Relaxed crystal structures

Ba6NiAg2 (P21/c), relaxed in r2SCAN+rVV10:
{"group": "P2_1/c", "cell": {"a": 7.768, "b": 8.733, "c": 13.667, "beta": 124.08}, "sites": [["Ba", "4e", 0.1169, 0.0324, 0.2484], ["Ba", "4e", 0.2269, 0.689, 0.0631], ["Ba", "4e", 0.3849, 0.1678, 0.0618], ["Ni", "2a", 0, 0, 0], ["Ag", "4e", 0.2986, 0.1138, 0.7482]]}

Ba2Au3Si (Fmmm), relaxed in r2SCAN+rVV10:
{"group": "Fmmm", "cell": {"a": 9.098, "b": 9.119, "c": 15.895}, "sites": [["Ba", "8f", 0.25, 0.25, 0.25], ["Ba", "8g", 0.2371, 0, 0], ["Au", "8i", 0, 0, 0.1778], ["Au", "16m", 0, 0.2323, 0.4122], ["Si", "8i", 0, 0, 0.3347]]}

Ba2Au3Si (Imm2), relaxed in r2SCAN+rVV10:
{"group": "Imm2", "cell": {"a": 4.547, "b": 9.059, "c": 7.974}, "sites": [["Ba", "4d", 0, 0.2414, 0.98], ["Si", "2a", 0, 0, 0.301], ["Au", "2a", 0, 0, 0.61], ["Au", "2b", 0, 0.5, 0.6778], ["Au", "2b", 0, 0.5, 0.3158]]}

NaBaSi (Cmcm), relaxed in r2SCAN+rVV10:
{"group": "Cmcm", "cell": {"a": 4.928, "b": 19.889, "c": 4.099}, "sites": [["Na", "4c", 0, 0.2029, 0.25], ["Ba", "4c", 0, 0.412, 0.25], ["Si", "4c", 0, 0.0345, 0.25]]}

BaNiGe (Pnma), relaxed in r2SCAN+rVV10:
{"group": "Pnma", "cell": {"a": 5.958, "b": 4.159, "c": 11.972}, "sites": [["Ba", "4c", 0.1177, 0.25, 0.1482], ["Ni", "4c", 0.0948, 0.25, 0.4594], ["Ge", "4c", 0.3711, 0.25, 0.8798]]}

LiBa4Ag3 (Pmm2), relaxed in r2SCAN+rVV10:
{"group": "Pmm2", "cell": {"a": 4.721, "b": 4.958, "c": 12.591}, "sites": [["Li", "1a", 0, 0, 0], ["Ba", "1a", 0, 0, 0.318], ["Ba", "1b", 0, 0.5, 0.5855], ["Ba", "1c", 0.5, 0, 0.7981], ["Ba", "1d", 0.5, 0.5, 0.0906], ["Ag", "1b", 0, 0.5, 0.8827], ["Ag", "1c", 0.5, 0, 0.5145], ["Ag", "1d", 0.5, 0.5, 0.3865]]}

Ba2Au3Zn (Imm2), relaxed in r2SCAN+rVV10:
{"group": "Imm2", "cell": {"a": 4.678, "b": 8.594, "c": 8.201}, "sites": [["Ba", "4d", 0, 0.2465, 0.99], ["Zn", "2a", 0, 0, 0.3189], ["Au", "2a", 0, 0, 0.6339], ["Au", "2b", 0, 0.5, 0.676], ["Au", "2b", 0, 0.5, 0.3288]]}
